Relaxed structures from a DFT study of randomly placed B atoms on C sites in TaC (Fm-3m); 12.0 per 100 lattice sites, or 24% of the C sites

They can include metastable forms, forms that only their symmetry keeps from distorting, and reference structures, such as a clean host or a free molecule. Many lattices were held, and may come from another functional. Learned potentials proposed many of the starting structures, and made any amorphous part.

A periodic cell (25 B, 79 C and 104 Ta atoms), relaxed in PBEsol with the lattice free:
208
Lattice="6.71 -8.9422 6.7073 -11.1822 -6.7075 -0.002 4.471 -6.7077 -11.1777" pbc="T T T"
Ta -2.251 -11.166 -8.958
C -2.233 -8.937 -8.951
C -4.49 -15.657 -8.942
Ta -4.484 -13.423 -8.918
B -2.237 -13.414 -8.945
Ta 0.029 -13.415 -8.918
C -4.472 -11.181 -8.939
B 0.004 -11.175 -8.941
Ta 2.254 -11.186 -8.932
C 2.245 -8.959 -8.938
Ta 4.467 -8.953 -8.94
Ta 0.009 -8.929 -8.924
Ta 2.227 -6.735 -8.922
C 4.468 -6.726 -8.939
Ta -2.237 -17.896 -6.717
C 0 -17.897 -6.717
Ta -4.488 -15.654 -6.713
Ta 0.024 -15.656 -6.706
B -2.241 -15.647 -6.714
C 2.253 -15.65 -6.704
C -4.477 -13.411 -6.694
Ta -2.231 -13.39 -6.699
C 0.01 -13.41 -6.7
Ta 2.241 -13.42 -6.71
C 4.474 -13.417 -6.71
Ta 6.708 -13.414 -6.709
C -6.701 -11.191 -6.718
Ta -4.47 -11.176 -6.705
C -2.238 -11.172 -6.706
Ta 0.006 -11.173 -6.694
C 2.241 -11.193 -6.705
Ta 4.47 -11.18 -6.709
C 6.705 -11.182 -6.717
Ta 2.233 -8.957 -6.719
C -4.461 -8.946 -6.712
Ta -2.232 -8.947 -6.724
C 0 -8.941 -6.71
C 4.468 -8.949 -6.709
Ta 0.001 -6.711 -6.7
C 2.233 -6.719 -6.693
Ta 4.469 -6.717 -6.715
Ta 2.239 -4.489 -6.69
C 0.001 -20.131 -4.478
Ta 2.237 -20.102 -4.479
C -2.241 -17.883 -4.495
Ta -0.01 -17.908 -4.501
C 2.233 -17.882 -4.475
Ta 4.459 -17.883 -4.484
B 6.707 -17.881 -4.47
B 0.003 -15.65 -4.467
Ta 2.248 -15.652 -4.473
B 8.942 -15.653 -4.471
C -4.479 -15.645 -4.477
Ta -2.257 -15.647 -4.474
C 4.468 -15.646 -4.471
Ta 6.691 -15.625 -4.483
Ta -4.461 -13.412 -4.47
C -2.236 -13.411 -4.469
Ta 0.008 -13.396 -4.49
C 2.244 -13.422 -4.475
Ta 4.474 -13.416 -4.491
C 6.703 -13.405 -4.48
Ta 8.941 -13.398 -4.499
Ta -6.705 -11.165 -4.497
C -4.467 -11.182 -4.478
Ta -2.233 -11.195 -4.464
C -0.002 -11.178 -4.47
Ta 2.228 -11.198 -4.479
C 4.472 -11.192 -4.485
Ta 6.712 -11.177 -4.499
Ta 4.486 -8.966 -4.471
C -6.705 -8.93 -4.466
Ta -4.485 -8.949 -4.48
B -2.241 -8.944 -4.473
Ta 0.005 -8.942 -4.494
B 2.242 -8.946 -4.468
C -4.48 -6.715 -4.484
Ta -2.24 -6.699 -4.469
C -0.008 -6.71 -4.474
Ta 2.216 -6.691 -4.453
B 4.473 -6.709 -4.467
Ta 0.021 -4.493 -4.503
C 2.244 -4.467 -4.465
Ta -2.236 -17.889 -2.27
C 4.469 -13.421 -2.254
Ta 4.442 -11.182 -2.259
C -4.482 -8.939 -2.25
C -6.711 -6.69 -2.252
Ta -4.472 -6.708 -2.257
Ta 0.017 -20.148 -2.243
B 0.012 -17.899 -2.241
Ta 2.254 -17.886 -2.235
Ta 0.033 -15.651 -2.2
C 2.256 -15.651 -2.235
Ta 4.477 -15.652 -2.241
C 6.703 -15.651 -2.228
Ta -4.489 -15.627 -2.231
B -2.239 -15.639 -2.233
C -4.484 -13.402 -2.234
Ta -2.261 -13.389 -2.22
B -0.001 -13.408 -2.231
Ta 2.247 -13.418 -2.23
Ta 6.695 -13.433 -2.24
B 8.945 -13.428 -2.24
B -6.707 -11.174 -2.24
Ta -4.458 -11.171 -2.241
C -2.239 -11.169 -2.229
Ta -0.003 -11.175 -2.23
C 2.227 -11.184 -2.245
B 6.697 -11.18 -2.248
C -8.945 -8.937 -2.228
Ta -6.713 -8.922 -2.229
Ta -2.262 -8.936 -2.21
B -0.003 -8.939 -2.231
Ta 2.251 -8.938 -2.208
C 4.471 -8.948 -2.234
C -2.24 -6.702 -2.232
Ta -0.003 -6.704 -2.235
C 2.232 -6.702 -2.225
Ta 4.462 -6.722 -2.212
Ta -2.267 -4.467 -2.216
B -0.007 -4.466 -2.231
Ta 2.236 -4.466 -2.227
Ta -0.001 -2.203 -2.206
B -2.23 -17.886 0.004
Ta 0.024 -17.888 0.016
Ta 2.236 -15.657 -0.007
C 4.473 -15.656 -0.008
C -4.478 -15.639 0.004
Ta -2.236 -15.632 0.017
C 0.007 -15.644 0.017
Ta -4.474 -13.415 -0.004
C -2.245 -13.401 0.014
Ta -0.003 -13.408 0.019
C 2.231 -13.422 -0.006
Ta 4.466 -13.434 -0.019
C 6.707 -13.426 -0.013
Ta -6.708 -11.174 0.013
C -4.47 -11.191 -0.005
Ta -2.238 -11.165 0
C -0.016 -11.177 0.009
Ta 2.206 -11.173 -0.026
B 4.462 -11.18 -0.004
Ta 6.709 -11.174 -0.002
Ta -8.936 -8.968 0.002
Ta -4.479 -8.973 -0.024
C -6.711 -8.943 -0.014
C -2.233 -8.944 0.012
Ta 0.005 -8.943 0.018
C 2.238 -8.936 0.012
Ta 4.47 -8.933 -0.001
B -8.951 -6.708 0
Ta -6.708 -6.708 -0.024
B -4.463 -6.714 -0.008
Ta -2.214 -6.719 -0.002
C 0.009 -6.708 0.01
Ta 2.24 -6.71 -0.005
C 4.474 -6.703 0.01
C -6.717 -4.466 -0.007
Ta -4.476 -4.473 -0.025
C -2.228 -4.487 0.007
Ta 0.004 -4.475 0.023
C 2.237 -4.481 0.006
Ta -2.216 -2.261 0.002
C 0.01 -2.243 0.014
Ta -0.007 -0.006 -0.004
Ta -4.472 -15.63 2.236
C -2.237 -15.638 2.238
Ta -0.002 -15.641 2.229
C -4.477 -13.414 2.233
Ta -2.242 -13.405 2.24
C -0.016 -13.412 2.249
Ta 2.208 -13.433 2.226
B 4.467 -13.411 2.235
C -6.71 -11.19 2.234
Ta -4.48 -11.195 2.229
C -2.247 -11.18 2.234
Ta -0.025 -11.177 2.24
B 2.223 -11.175 2.231
B 6.715 -11.173 2.245
Ta -6.736 -8.965 2.2
B -4.469 -8.951 2.23
Ta -2.216 -8.946 2.241
C 0.006 -8.939 2.247
Ta 2.235 -8.92 2.241
C 4.475 -8.926 2.233
C -2.214 -6.712 2.237
Ta 0.013 -6.709 2.246
C 2.241 -6.697 2.232
Ta 4.465 -6.709 2.234
C 0.01 -4.478 2.246
Ta 2.246 -4.472 2.233
Ta -2.214 -17.88 2.255
Ta 4.469 -11.147 2.263
C -4.477 -15.638 4.466
Ta -2.237 -15.646 4.458
Ta -4.47 -13.417 4.475
C -2.24 -13.407 4.469
Ta -0.012 -13.397 4.487
C 2.22 -13.415 4.457
Ta -2.239 -11.172 4.469
C -0.011 -11.175 4.47
Ta 2.231 -11.17 4.47
C 4.473 -11.178 4.482
Ta 0.012 -8.948 4.479
C 2.237 -8.933 4.465
Ta 4.463 -8.95 4.46
C 4.475 -6.711 4.458

A periodic cell (25 B, 79 C and 104 Ta atoms), relaxed in PBEsol with the lattice free:
208
Lattice="-11.1759 0.0003 -6.7017 -4.4736 8.9484 8.9406 4.4729 8.9476 -8.9401" pbc="T T T"
C -6.711 8.948 -13.404
Ta -4.485 8.919 -13.408
C -8.935 4.478 -11.174
C -6.708 6.712 -11.169
Ta -4.466 6.697 -11.174
C -8.933 8.941 -11.175
Ta -6.713 8.942 -11.169
B -4.467 8.944 -11.164
Ta -2.205 8.915 -11.161
C 0.022 8.946 -11.173
C -6.717 11.177 -11.167
Ta -4.49 11.202 -11.15
Ta -2.238 6.696 -8.955
Ta -0.004 8.946 -8.96
Ta -8.948 4.478 -8.947
B -6.701 4.479 -8.941
C -8.924 6.713 -8.94
Ta -6.696 6.726 -8.941
C -4.467 6.718 -8.936
Ta -8.927 8.947 -8.944
C -2.233 8.933 -8.942
C 2.228 8.949 -8.943
C -6.699 8.956 -8.935
Ta -4.459 8.952 -8.922
C -8.928 11.186 -8.936
Ta -6.704 11.19 -8.934
C -4.479 11.186 -8.925
Ta -2.231 11.169 -8.943
Ta -8.946 13.423 -8.921
C -6.709 13.417 -8.93
C -6.7 2.241 -6.715
Ta -8.94 2.254 -6.721
Ta -2.254 4.44 -6.703
Ta -11.161 4.478 -6.696
C -8.938 4.489 -6.706
Ta -6.71 4.478 -6.698
C -4.479 4.473 -6.7
C -11.169 6.702 -6.712
Ta -8.947 6.726 -6.708
C -6.712 6.717 -6.713
Ta -4.487 6.706 -6.697
B -2.237 6.696 -6.712
Ta 0.029 6.699 -6.694
C 2.249 6.711 -6.702
C -8.937 8.947 -6.711
C -4.494 8.948 -6.697
Ta -2.273 8.943 -6.717
B 0.002 8.947 -6.71
Ta 2.254 8.939 -6.703
Ta -6.71 8.954 -6.706
Ta -8.957 11.172 -6.705
C -6.721 11.185 -6.703
Ta -4.495 11.189 -6.69
B -2.242 11.193 -6.704
Ta 0.021 11.194 -6.705
C 2.247 11.171 -6.708
C -8.942 13.407 -6.698
Ta -6.715 13.414 -6.693
C -4.49 13.422 -6.702
Ta -2.266 13.455 -6.682
Ta -8.926 15.642 -6.7
C -6.702 15.649 -6.704
Ta -11.176 2.228 -4.469
B -8.936 2.24 -4.469
Ta -6.68 2.248 -4.502
C -4.45 2.251 -4.468
C -11.164 4.458 -4.473
Ta -8.932 4.482 -4.468
C -6.694 4.487 -4.479
Ta -4.461 4.484 -4.475
C -2.234 4.457 -4.468
Ta 0.005 4.471 -4.457
Ta -11.146 6.688 -4.493
C -8.927 6.71 -4.482
Ta -6.702 6.726 -4.496
C -4.473 6.709 -4.469
Ta -2.227 6.685 -4.477
C 0.01 6.703 -4.468
Ta 2.231 6.699 -4.469
Ta -4.474 8.942 -4.461
B -2.238 8.946 -4.462
Ta 0.012 8.944 -4.466
B -11.18 8.95 -4.467
Ta -8.929 8.956 -4.483
C -6.699 8.954 -4.473
Ta -11.172 11.198 -4.466
C -8.943 11.191 -4.48
Ta -6.716 11.178 -4.469
C -4.483 11.181 -4.462
Ta -2.228 11.204 -4.463
C 0.002 11.19 -4.467
Ta 2.221 11.175 -4.465
C -11.171 13.428 -4.469
Ta -8.941 13.417 -4.47
C -6.711 13.41 -4.468
Ta -4.48 13.408 -4.463
C -2.25 13.435 -4.452
B 2.232 13.42 -4.467
C -8.95 15.639 -4.463
Ta -6.731 15.641 -4.467
Ta -11.175 15.666 -4.45
B -4.475 15.655 -4.468
Ta -0.023 13.424 -4.447
Ta -6.699 4.469 -2.254
Ta -8.95 11.198 -2.256
B -6.698 2.231 -2.24
Ta -4.448 2.234 -2.232
C -2.224 2.224 -2.235
Ta 0.007 2.226 -2.238
Ta -2.23 4.444 -2.239
Ta -11.163 4.455 -2.236
C -8.938 4.478 -2.231
C -4.459 4.47 -2.246
C 0.001 4.457 -2.226
B -11.185 6.71 -2.229
Ta -8.95 6.701 -2.237
B -6.707 6.719 -2.236
Ta -4.47 6.713 -2.234
B -2.228 6.698 -2.23
Ta 0.036 6.684 -2.246
B 0.003 8.947 -2.229
Ta -11.201 8.976 -2.212
B -8.945 8.952 -2.233
Ta -6.698 8.981 -2.228
C -4.481 8.953 -2.226
Ta -2.262 8.954 -2.205
C -11.189 11.2 -2.235
C -6.709 11.198 -2.233
Ta -4.489 11.188 -2.234
B -2.237 11.201 -2.221
Ta 0.027 11.21 -2.234
Ta -11.177 13.431 -2.243
C -8.94 13.424 -2.237
Ta -6.71 13.416 -2.241
C -4.474 13.421 -2.234
Ta -2.234 13.45 -2.221
C -0.003 13.435 -2.227
C -6.704 15.639 -2.23
Ta -4.469 15.655 -2.222
C -2.237 15.667 -2.228
Ta -0.003 15.671 -2.241
Ta -0.018 0.02 -0.002
C -4.462 2.236 -0.005
Ta -2.237 2.231 -0.001
C -0.005 2.248 -0.002
Ta -8.955 4.469 0.004
B -6.706 4.479 0.001
Ta -4.455 4.481 -0.023
C -2.222 4.465 -0.012
C -13.415 6.711 0.01
Ta -11.181 6.701 0.016
C -8.948 6.704 0.004
Ta -6.705 6.732 0.024
C -4.468 6.718 0
Ta -2.231 6.713 0.013
Ta -13.422 8.948 -0.01
C -11.183 8.94 0.007
Ta -8.943 8.934 0.014
Ta -4.47 8.945 0.002
Ta -0.002 8.941 0.004
C -6.701 8.958 0.01
C -2.243 8.953 0.014
C -13.421 11.188 -0.006
Ta -11.197 11.176 -0.001
B -8.944 11.187 -0.001
Ta -6.694 11.189 0.002
C -4.464 11.18 0.004
Ta -2.225 11.188 0.025
C -0.002 11.188 0.005
Ta -8.918 13.438 0.003
C -6.698 13.417 -0.009
Ta -4.47 13.42 -0.015
C -2.235 13.425 0.009
Ta -0.003 13.415 0.001
C -4.476 15.657 0.001
Ta -2.248 15.663 0
B -0.004 15.661 0.004
B -4.474 4.482 2.234
Ta -2.214 4.452 2.21
Ta -8.952 6.71 2.227
C -6.719 6.732 2.248
Ta -4.494 6.731 2.228
B -2.237 6.712 2.24
B -13.414 8.949 2.232
Ta -11.162 8.949 2.224
C -8.936 8.948 2.237
Ta -6.711 8.958 2.241
C -4.484 8.952 2.235
Ta -2.257 8.97 2.237
Ta -8.94 11.186 2.246
C -6.709 11.173 2.236
Ta -4.475 11.175 2.241
C -2.236 11.197 2.242
B -4.47 13.415 2.234
Ta -2.22 13.429 2.239
Ta -6.699 6.723 4.485
C -4.481 6.72 4.471
Ta -2.263 6.732 4.497
B -11.173 8.944 4.468
Ta -8.924 8.964 4.472
C -6.701 8.953 4.471
Ta -4.476 8.956 4.475
C -2.249 8.967 4.473
Ta -6.69 11.18 4.467
C -4.465 11.183 4.475
Ta -2.243 11.202 4.472
Ta -6.698 8.943 6.703
C -4.476 8.952 6.702

A periodic cell (25 B, 79 C and 104 Ta atoms), relaxed in PBEsol with the lattice free:
208
Lattice="-0.0008 -8.9481 8.948 -4.4721 8.9414 8.9417 -13.4081 -2.2339 -2.2327" pbc="T T T"
Ta -13.404 -2.243 -2.222
C -13.403 -2.241 0.009
Ta -11.179 -2.241 0.009
C -8.945 -2.238 0.008
Ta -6.702 -2.219 -0.013
Ta -13.411 -0.005 0.017
C -11.174 -0.013 0.006
Ta -8.947 -0.013 0.01
Ta -4.471 -0.002 0.004
C -2.232 -0.008 0.012
C -13.414 -4.467 2.237
Ta -11.181 -4.454 2.234
C -8.949 -4.463 2.239
Ta -4.454 -2.253 2.241
Ta -13.405 -2.237 2.236
C -11.175 -2.229 2.236
Ta -8.95 -2.231 2.247
B -6.708 -2.236 2.237
C -2.227 -2.242 2.236
C -13.406 -0.007 2.241
Ta -11.182 0.002 2.241
C -8.957 -0.002 2.238
Ta -6.734 0.022 2.215
B -4.469 0.002 2.242
Ta -2.216 -0.011 2.242
B -15.638 2.233 2.24
Ta -13.385 2.226 2.237
C -11.169 2.23 2.239
Ta -8.939 2.228 2.247
C -2.237 2.222 2.24
C -13.412 -6.7 4.474
Ta -11.181 -6.705 4.49
C -8.946 -6.695 4.474
Ta -13.411 -4.47 4.469
C -11.184 -4.468 4.468
Ta -8.966 -4.471 4.475
B -6.709 -4.476 4.482
Ta -4.453 -4.47 4.48
C -2.236 -4.467 4.468
Ta -0.013 -4.464 4.474
C -13.408 -2.238 4.466
Ta -11.183 -2.234 4.468
C -8.948 -2.239 4.474
Ta -6.703 -2.232 4.493
C -4.462 -2.238 4.476
Ta -2.232 -2.235 4.464
C -15.636 -0.006 4.472
Ta -13.41 -0.008 4.467
C -11.18 -0.005 4.471
Ta -8.958 -0.005 4.468
B -6.704 -0.001 4.478
Ta -4.447 -0.002 4.497
C -2.227 -0.01 4.476
Ta -15.641 2.237 4.478
C -13.406 2.225 4.471
Ta -11.18 2.221 4.467
C -8.947 2.233 4.468
Ta -6.703 2.231 4.455
C -4.463 2.235 4.466
Ta -2.227 2.211 4.472
C -15.651 4.477 4.484
Ta -13.42 4.45 4.476
C -11.183 4.454 4.472
Ta -8.96 4.466 4.471
B -6.71 4.473 4.474
Ta -4.467 4.476 4.477
B -13.411 -8.944 6.718
Ta -11.169 -8.938 6.716
C -8.948 -8.948 6.727
Ta -6.728 -8.946 6.728
Ta -13.386 -6.69 6.709
C -11.166 -6.708 6.714
Ta -8.934 -6.705 6.7
C -6.704 -6.71 6.71
Ta -4.472 -6.693 6.711
C -2.239 -6.704 6.711
Ta -0.007 -6.7 6.709
C -13.391 -4.466 6.699
Ta -11.165 -4.475 6.69
C -8.937 -4.469 6.707
Ta -6.707 -4.481 6.726
C -4.47 -4.468 6.713
Ta -2.234 -4.473 6.697
C -15.636 -2.235 6.705
Ta -13.398 -2.236 6.688
C -11.165 -2.237 6.704
Ta -8.938 -2.239 6.695
C -6.705 -2.247 6.724
Ta -4.467 -2.232 6.695
C -2.234 -2.235 6.693
Ta -15.616 -0.018 6.704
C -13.393 -0.001 6.696
Ta -11.171 -0.005 6.697
C -8.941 -0.012 6.699
Ta -6.701 -0.017 6.73
C -4.458 -0.001 6.717
Ta -2.224 -0.003 6.707
B -15.645 2.238 6.712
Ta -13.395 2.237 6.707
C -11.177 2.228 6.7
Ta -8.951 2.226 6.688
B -6.701 2.237 6.71
Ta -4.449 2.241 6.687
Ta -15.646 4.491 6.715
C -13.41 4.472 6.711
Ta -11.176 4.471 6.697
C -8.946 4.467 6.704
Ta -6.708 4.489 6.734
C -4.47 4.478 6.711
C -15.643 6.717 6.717
Ta -13.412 6.703 6.724
C -11.178 6.701 6.702
Ta -8.942 6.688 6.704
C -6.702 6.713 6.719
Ta -4.472 6.703 6.713
C -6.709 -8.943 8.944
C -13.411 -6.727 8.95
B -8.939 -6.713 8.948
Ta -6.696 -6.712 8.942
C -4.475 -6.716 8.949
Ta -2.252 -6.734 8.945
Ta -13.411 -4.505 8.946
B -11.17 -4.479 8.944
Ta -8.924 -4.465 8.946
C -6.704 -4.474 8.948
Ta -4.483 -4.497 8.949
B -2.234 -4.477 8.941
Ta -15.661 -2.222 8.945
B -13.408 -2.241 8.938
Ta -11.159 -2.227 8.946
C -8.934 -2.243 8.939
B -4.466 -2.241 8.949
Ta -2.204 -2.218 8.92
C -15.649 0.004 8.949
Ta -13.423 0.017 8.921
C -11.174 -0.007 8.923
Ta -8.933 -0.019 8.921
C -6.699 -0.005 8.947
Ta -4.465 0 8.948
Ta -15.652 2.247 8.949
C -13.417 2.244 8.942
Ta -11.198 2.212 8.942
B -8.947 2.236 8.943
B -4.464 2.241 8.945
Ta -17.875 4.468 8.947
C -15.651 4.48 8.945
Ta -13.438 4.47 8.944
B -11.183 4.47 8.936
Ta -8.927 4.491 8.942
Ta -4.489 4.496 8.945
C -8.937 6.711 8.94
C -4.476 6.713 8.944
Ta -11.191 -6.738 8.952
Ta -6.711 -2.235 8.958
Ta -6.708 2.235 8.968
C -6.708 4.482 8.958
Ta -6.709 6.711 8.953
C -6.704 -6.697 11.175
Ta -4.469 -6.697 11.188
Ta -15.644 -4.457 11.207
C -13.407 -4.492 11.189
Ta -11.178 -4.483 11.193
C -8.941 -4.481 11.185
Ta -6.702 -4.471 11.17
C -4.476 -4.475 11.186
Ta -2.24 -4.504 11.179
Ta -13.402 -2.268 11.181
C -11.171 -2.254 11.177
Ta -8.945 -2.258 11.191
C -15.646 -2.236 11.19
C -6.711 -2.24 11.186
Ta -4.492 -2.237 11.213
B -2.24 -2.241 11.182
Ta -15.666 -0.015 11.189
B -13.419 -0.005 11.178
Ta -11.182 -0.012 11.151
B -8.937 -0.006 11.173
Ta -6.682 -0.002 11.164
C -4.469 0.006 11.189
B -15.649 2.236 11.185
C -11.175 2.226 11.18
C -6.704 2.242 11.195
Ta -4.467 2.243 11.196
Ta -13.39 2.256 11.178
Ta -8.944 2.252 11.203
Ta -11.177 4.451 11.174
C -8.933 4.468 11.182
Ta -6.705 4.475 11.182
C -4.48 4.472 11.182
Ta -11.155 -2.265 13.41
C -8.937 -2.253 13.422
Ta -15.661 -2.237 13.431
B -13.413 -2.247 13.425
Ta -6.706 -2.236 13.422
C -4.473 -2.235 13.437
C -15.662 -0.001 13.426
Ta -13.448 0.021 13.442
B -11.188 -0.012 13.416
Ta -8.946 -0.006 13.415
B -6.702 0.003 13.423
Ta -4.455 -0.006 13.421
Ta -11.179 2.224 13.417
C -8.945 2.24 13.424
C -4.483 2.236 13.422
Ta -6.714 2.253 13.424
B -8.942 -0.006 15.659
Ta -6.686 0.001 15.682
C -4.469 -0.004 15.66
